Relaxed structures from a DFT study of one N2 molecule in amorphous SiO2 with one OH group to six Si (modelled as Si36O75H6)

They can include metastable forms, forms that only their symmetry keeps from distorting, and reference structures, such as a clean host or a free molecule. Many lattices were held, and may come from another functional. Learned potentials proposed many of the starting structures, and made any amorphous part.

A cell of the film with one added N2 (6 H, 2 N, 75 O and 36 Si atoms), relaxed in r2SCAN+rVV10:
119
Lattice="11.9688 -0.2539 -0.1469 -0.2523 11.9555 0.0988 -0.1467 0.0987 11.6706" pbc="T T T"
Si 11.286 1.6 -0.058
O 10.895 9.965 -0.04
O 3.473 0.865 0.057
O 7.757 3.189 0.056
O 5.152 3.303 0.324
Si 8.018 4.791 0.285
Si 4.998 9.162 0.347
O 0.9 1.607 0.364
Si -0.043 4.676 0.362
O 6.581 5.486 0.559
O 4.864 10.775 0.653
Si 5.111 4.84 0.847
O 10.567 1.16 1.319
O 8.889 8.805 1.288
O 9.015 5.107 1.526
O 5.464 8.399 1.679
O 11.573 4.314 1.802
H 6.197 8.694 2.238
H 5.664 0.082 2.255
O 4.756 4.869 2.399
Si 10.133 4.559 2.535
Si 10.861 0.182 2.575
O 5.465 0.964 2.599
O 9.528 10.957 2.658
O 0.106 11.717 2.731
Si 9.13 9.397 2.778
O 2.901 0.33 2.906
O 9.519 3.224 3.222
Si 4.165 1.141 3.549
H 10.299 7.608 3.571
O 10.269 8.579 3.572
O 7.693 9.4 3.566
Si 1.418 11.444 3.622
O 3.882 2.721 3.726
O 10.492 5.603 3.747
Si 4.566 4.199 3.848
O 1.753 9.844 3.821
O 10.662 1.019 3.98
Si 10.118 2.456 4.518
O 6.029 4.13 4.52
O 3.567 5.191 4.638
O 1 5.639 4.883
O 1.377 0.075 5.006
O 4.399 0.474 5.028
Si 11.427 5.094 5.008
O 4.09 9.741 4.959
O 11.24 3.471 5.127
Si 2.571 9.203 5.095
Si 7.583 10.034 5.077
H 9.249 11.628 5.105
O 6.326 11.031 5.17
O 2.589 7.609 5.269
H 6.197 3.802 5.415
Si 2.463 6.001 5.456
O 8.93 10.807 5.502
Si 4.787 11.036 5.639
O 9.029 2.18 5.688
O 7.405 8.826 6.128
O 10.935 5.924 6.301
O 1.918 9.887 6.446
Si 1.031 11.261 6.514
O 11.477 10.58 6.617
O 2.599 5.525 7.011
Si 8.581 2.838 7.111
O 6.981 3.124 7.085
O 8.464 6.669 7.15
O 4.576 10.886 7.235
O 9.327 4.226 7.345
Si 9.773 5.757 7.415
Si 8.215 8.248 7.391
O 1.795 0.338 7.542
O 1.883 3.032 7.461
O 4.459 3.666 7.54
O 9.68 8.904 7.546
N 4.921 7.215 7.771
Si 2.949 4.192 7.872
Si 10.568 10.187 7.881
O 5.484 1.245 8.003
O 11.622 1.522 8.033
Si 5.729 2.824 8.083
Si 1.282 1.726 8.201
H 2.299 9.155 8.284
O 9.656 11.443 8.321
O 8.993 1.883 8.351
Si 5.095 11.663 8.546
N 5.093 6.607 8.686
O 7.373 8.519 8.736
Si 10.263 0.965 8.751
O 10.401 6.132 8.848
O 6.511 11.014 8.992
O 11.571 9.857 9.104
O 2.717 9.191 9.156
O 2.855 4.468 9.46
O 6.1 3.23 9.597
O 1.858 1.752 9.7
Si 6.997 9.69 9.784
O 4.12 11.603 9.837
O 2.076 6.819 10.156
O 10.526 0.895 10.349
Si 9.937 6.355 10.374
Si 2.291 8.382 10.481
O 8.581 5.505 10.64
Si 2.538 5.402 10.739
O 9.644 7.9 10.669
O 8.292 10.115 10.657
O 5.867 9.098 10.763
Si 0.069 10.187 10.795
O 1.079 11.412 11
Si 1.84 0.964 11.106
Si 6.193 2.726 11.14
O 0.877 8.845 11.13
O 5.977 1.129 11.231
O 10.973 3.266 11.232
Si 4.657 0.175 11.253
O 11.144 5.886 11.327
Si 9.354 9.245 11.501
O 3.432 8.647 11.588
O 1.38 4.734 11.674
O 3.833 5.677 11.653

A cell of the film with one added N2 (6 H, 2 N, 75 O and 36 Si atoms), relaxed in r2SCAN+rVV10:
119
Lattice="11.9688 -0.2539 -0.1469 -0.2523 11.9555 0.0988 -0.1467 0.0987 11.6706" pbc="T T T"
Si 11.312 1.615 -0.039
O 1.558 4.648 0.022
O 10.822 9.962 -0.004
O 3.474 0.842 0.098
O 7.768 3.164 0.124
O 5.157 3.306 0.311
Si 8.041 4.769 0.316
O 0.926 1.628 0.381
Si -0.017 4.692 0.357
Si 4.95 9.15 0.386
O 6.606 5.471 0.595
O 4.881 10.766 0.683
Si 5.127 4.834 0.858
O 10.591 1.187 1.338
O 8.776 8.893 1.327
O 9.054 5.12 1.532
O 5.41 8.385 1.723
O 11.607 4.354 1.799
H 5.625 0.049 2.282
H 6.112 8.73 2.293
O 4.759 4.838 2.408
Si 10.176 4.594 2.549
Si 10.851 0.204 2.597
O 5.396 0.936 2.592
O 9.453 11.042 2.691
O 0.052 11.65 2.737
Si 9.03 9.49 2.813
O 2.85 0.229 2.889
O 9.563 3.264 3.248
Si 4.072 1.111 3.511
O 3.716 2.685 3.601
H 10.188 7.687 3.596
O 10.155 8.656 3.613
O 7.599 9.537 3.611
Si 1.365 11.358 3.621
Si 4.5 4.101 3.816
O 10.548 5.639 3.753
O 1.712 9.762 3.832
N 7.477 6.565 3.864
O 10.716 1.061 3.995
N 6.468 6.683 4.314
Si 10.168 2.493 4.539
O 5.946 3.843 4.48
O 3.577 5.123 4.654
O 1.04 5.679 4.934
O 4.312 0.534 5.027
Si 11.462 5.138 5.028
O 4.062 9.807 4.954
Si 2.576 9.181 5.106
Si 7.519 10.143 5.135
O 1.079 11.954 5.1
O 11.279 3.515 5.155
H 9.195 11.719 5.175
O 2.701 7.592 5.289
O 6.27 11.148 5.258
H 6.105 3.592 5.4
Si 2.522 5.989 5.484
O 8.883 10.888 5.554
O 9.082 2.197 5.71
Si 4.714 11.112 5.662
O 7.333 8.922 6.173
O 10.954 5.975 6.311
O 1.889 9.837 6.456
Si 0.998 11.212 6.526
O 11.449 10.527 6.653
O 2.681 5.525 7.041
O 8.453 6.721 7.048
Si 8.613 2.872 7.119
O 7.006 3.098 7.089
O 4.457 10.941 7.249
O 9.312 4.288 7.314
Si 9.754 5.819 7.386
Si 8.138 8.266 7.401
O 1.774 0.317 7.524
O 1.945 3.018 7.495
O 4.51 3.652 7.588
O 9.571 8.964 7.637
Si 3.004 4.187 7.905
Si 10.517 10.214 7.924
O 5.531 1.225 8.053
O 11.658 1.558 8.054
Si 5.779 2.803 8.117
Si 1.315 1.711 8.211
H 2.276 9.141 8.316
O 9.652 11.514 8.32
O 9.045 1.966 8.387
Si 5.059 11.644 8.566
O 7.258 8.394 8.748
Si 10.295 1.016 8.771
O 10.327 6.22 8.835
O 6.442 10.904 8.959
O 2.651 9.231 9.202
O 11.51 9.886 9.154
O 2.894 4.479 9.488
O 6.175 3.215 9.622
O 1.892 1.688 9.71
Si 6.917 9.595 9.784
O 4.11 11.604 9.875
O 2.083 6.832 10.179
O 10.557 0.907 10.368
Si 9.913 6.348 10.385
Si 2.239 8.4 10.518
O 8.591 5.444 10.646
O 8.231 10.051 10.615
Si 2.564 5.421 10.759
O 9.582 7.859 10.784
O 5.803 9.036 10.797
Si 0.008 10.187 10.844
Si 1.845 0.938 11.137
O 1.039 11.393 11.079
Si 6.218 2.712 11.168
O 10.999 3.276 11.242
O 0.805 8.828 11.152
Si 4.663 0.168 11.289
O 5.985 1.119 11.26
O 11.168 5.878 11.274
Si 9.279 9.242 11.537
O 3.356 8.688 11.645
O 3.869 5.704 11.662

A cell of the film with one added N2 (6 H, 2 N, 75 O and 36 Si atoms), relaxed in r2SCAN+rVV10:
119
Lattice="11.9688 -0.2539 -0.1469 -0.2523 11.9555 0.0988 -0.1467 0.0987 11.6706" pbc="T T T"
O 3.46 1.033 -0.016
Si 11.239 1.599 0.019
Si 9.522 9.077 0.005
O 10.876 9.98 0.021
O 7.785 3.132 0.105
O 1.584 4.497 0.061
O 4.009 5.587 0.08
O 4.414 10.666 0.203
O 5.18 3.289 0.327
Si 8.093 4.731 0.332
Si 0.013 4.628 0.434
O 0.85 1.623 0.475
O 6.649 5.444 0.58
H 3.854 7.28 0.797
Si 5.184 4.8 0.888
O 3.885 8.243 0.92
O 10.508 1.128 1.383
O 9.101 8.701 1.516
O 9.083 5.061 1.579
O 11.65 4.284 1.878
N 6.129 10.235 2.247
N 6.084 9.126 2.308
H 5.971 0.342 2.417
O 4.84 4.848 2.437
O 5.518 1.181 2.583
Si 10.213 4.564 2.609
Si 10.902 0.199 2.655
O 0.169 11.796 2.746
O 9.631 10.919 2.832
O 2.968 0.438 2.939
Si 9.45 9.313 2.977
O 9.581 3.252 3.319
Si 4.248 1.227 3.583
H 10.828 7.679 3.64
O 10.791 8.647 3.583
Si 1.487 11.528 3.633
O 10.62 5.615 3.802
O 1.845 9.934 3.832
O 3.926 2.789 3.87
Si 4.648 4.256 3.926
O 8.18 9.131 3.962
O 10.711 1.047 4.058
Si 10.183 2.486 4.612
O 6.12 4.187 4.573
O 3.69 5.326 4.664
O 1.395 0.157 5.008
O 4.561 0.455 4.99
O 1.124 5.613 4.992
O 4.177 9.724 4.96
O 6.463 10.934 5.016
Si 11.537 5.109 5.082
Si 2.636 9.269 5.107
O 11.321 3.49 5.208
H 9.408 11.641 5.217
Si 7.773 10.018 5.254
O 2.603 7.678 5.357
H 6.309 3.942 5.491
Si 2.573 6.058 5.545
Si 4.951 11.007 5.572
O 8.995 10.944 5.742
O 9.087 2.241 5.784
O 11.062 5.986 6.352
O 1.996 10.02 6.436
O 7.428 8.996 6.45
Si 1.045 11.354 6.519
O 11.505 10.621 6.651
O 7.071 3.36 7.148
O 2.808 5.533 7.08
Si 8.65 2.961 7.181
O 8.604 6.752 7.206
O 4.802 10.883 7.179
O 9.475 4.302 7.393
O 1.78 0.45 7.537
Si 9.91 5.835 7.477
O 1.861 3.122 7.576
O 4.489 3.487 7.584
Si 8.291 8.286 7.602
H 1.66 8.919 7.707
O 5.965 1.199 7.845
O 9.738 8.986 7.784
Si 3.048 4.173 7.94
Si 10.57 10.342 7.937
O 11.557 1.602 8.017
Si 5.863 2.789 8.082
Si 1.214 1.794 8.238
O 1.348 8.253 8.345
O 9.577 11.561 8.32
O 8.973 2.018 8.458
Si 5.266 11.701 8.481
Si 10.227 1.053 8.796
O 10.504 6.183 8.932
O 7.428 8.385 8.957
O 11.599 10.278 9.179
O 6.457 10.876 9.204
O 4.352 0.017 9.479
O 3.029 4.446 9.539
O 6.124 3.116 9.636
O 1.658 1.736 9.771
Si 1.845 8.228 9.867
Si 6.934 9.535 9.982
O 3.251 9.03 10.06
O 1.986 6.693 10.289
O 10.521 0.924 10.388
Si 10.022 6.332 10.462
O 8.685 5.433 10.695
Si 2.574 5.323 10.817
O 9.685 7.856 10.812
O 5.738 8.886 10.843
O 0.756 8.832 10.916
O 8.166 9.962 10.946
Si 0.051 10.274 10.854
Si 4.548 0.257 11.086
Si 1.778 0.997 11.193
Si 6.224 2.654 11.189
O 5.956 1.059 11.314
O 10.943 3.269 11.32
Si 4.233 9.229 11.343
O 1.143 11.387 11.251
O 11.245 5.859 11.4

A cell of the film with one added N2 (6 H, 2 N, 75 O and 36 Si atoms), relaxed in r2SCAN+rVV10:
119
Lattice="11.9688 -0.2539 -0.1469 -0.2523 11.9555 0.0988 -0.1467 0.0987 11.6706" pbc="T T T"
Si 11.232 1.518 -0.043
O 3.934 5.559 0.008
O 3.421 0.823 0.053
O 7.69 3.129 0.08
O 5.084 3.271 0.23
Si 4.931 9.098 0.347
O 0.851 1.555 0.354
Si -0.072 4.594 0.369
Si 7.968 4.724 0.35
O 4.773 10.705 0.591
O 6.53 5.404 0.674
Si 5.039 4.763 0.859
O 10.536 1.022 1.331
O 8.938 8.719 1.306
N 7.423 11.572 1.424
O 8.99 5.011 1.581
O 5.41 8.368 1.698
O 11.575 4.254 1.818
N 7.797 0.51 1.974
H 6.133 8.714 2.241
O 4.602 4.679 2.388
Si 10.926 0.081 2.591
Si 10.139 4.471 2.562
O 5.356 1.244 2.672
O 0.206 11.731 2.673
Si 9.186 9.239 2.821
O 9.732 10.753 2.777
O 2.966 0.301 2.944
H 6.145 1.722 2.958
O 9.544 3.122 3.236
H 10.233 7.36 3.629
O 10.235 8.332 3.632
O 7.732 9.338 3.572
Si 1.461 11.423 3.621
Si 4.085 1.221 3.674
O 10.506 5.497 3.788
O 1.736 9.819 3.832
Si 4.446 4.148 3.895
O 10.698 0.924 3.988
O 3.6 2.748 3.969
O 5.956 3.907 4.433
Si 10.148 2.356 4.53
O 3.648 5.3 4.684
O 1.035 5.542 4.927
O 1.369 0.059 4.993
Si 11.457 4.997 5.044
O 4.056 9.729 4.965
O 4.416 0.483 5.092
O 11.265 3.373 5.149
Si 2.539 9.198 5.123
Si 7.569 9.986 5.068
O 6.31 10.987 5.115
H 9.31 11.504 5.077
O 2.524 7.61 5.329
H 6.165 3.699 5.357
Si 2.471 6.002 5.507
O 8.895 10.767 5.542
Si 4.787 11.009 5.633
O 9.035 2.082 5.679
O 7.348 8.793 6.133
O 10.967 5.837 6.334
O 1.886 9.895 6.466
Si 0.984 11.259 6.508
O 11.425 10.563 6.583
O 6.951 3.057 7.014
Si 8.551 2.774 7.075
O 2.643 5.52 7.054
O 8.471 6.632 7.093
O 4.589 10.827 7.226
O 9.28 4.174 7.27
Si 9.751 5.693 7.398
Si 8.164 8.193 7.383
O 1.724 0.348 7.533
O 1.836 3.047 7.48
O 4.436 3.584 7.528
O 9.611 8.884 7.563
Si 2.953 4.162 7.89
Si 10.519 10.165 7.854
O 5.519 1.174 8.001
Si 5.725 2.757 8.049
O 11.57 1.533 8.056
Si 1.23 1.735 8.208
H 2.269 9.122 8.296
O 9.625 11.427 8.307
O 8.942 1.859 8.351
Si 5.077 11.598 8.55
O 7.29 8.397 8.724
Si 10.215 0.943 8.755
O 10.321 6.019 8.864
O 6.462 10.912 9.03
O 11.544 9.825 9.056
O 2.713 9.102 9.154
O 6.131 3.196 9.546
O 2.893 4.43 9.48
O 1.819 1.745 9.701
Si 6.932 9.564 9.793
O 4.052 11.582 9.801
O 1.999 6.75 10.172
O 10.457 0.845 10.354
Si 9.89 6.273 10.394
Si 2.246 8.315 10.479
O 8.24 9.982 10.649
O 8.517 5.465 10.71
O 9.653 7.829 10.665
Si 2.505 5.348 10.752
O 5.806 8.977 10.773
Si 0.029 10.153 10.751
O 1.036 11.382 10.95
Si 1.797 0.928 11.09
Si 6.147 2.685 11.088
O 0.828 8.809 11.096
Si 4.594 0.124 11.232
O 5.904 1.095 11.175
O 10.902 3.19 11.281
O 11.107 5.797 11.331
Si 9.338 9.168 11.497
O 3.369 8.554 11.605
O 10.708 10.034 11.585
O 1.346 4.638 11.657
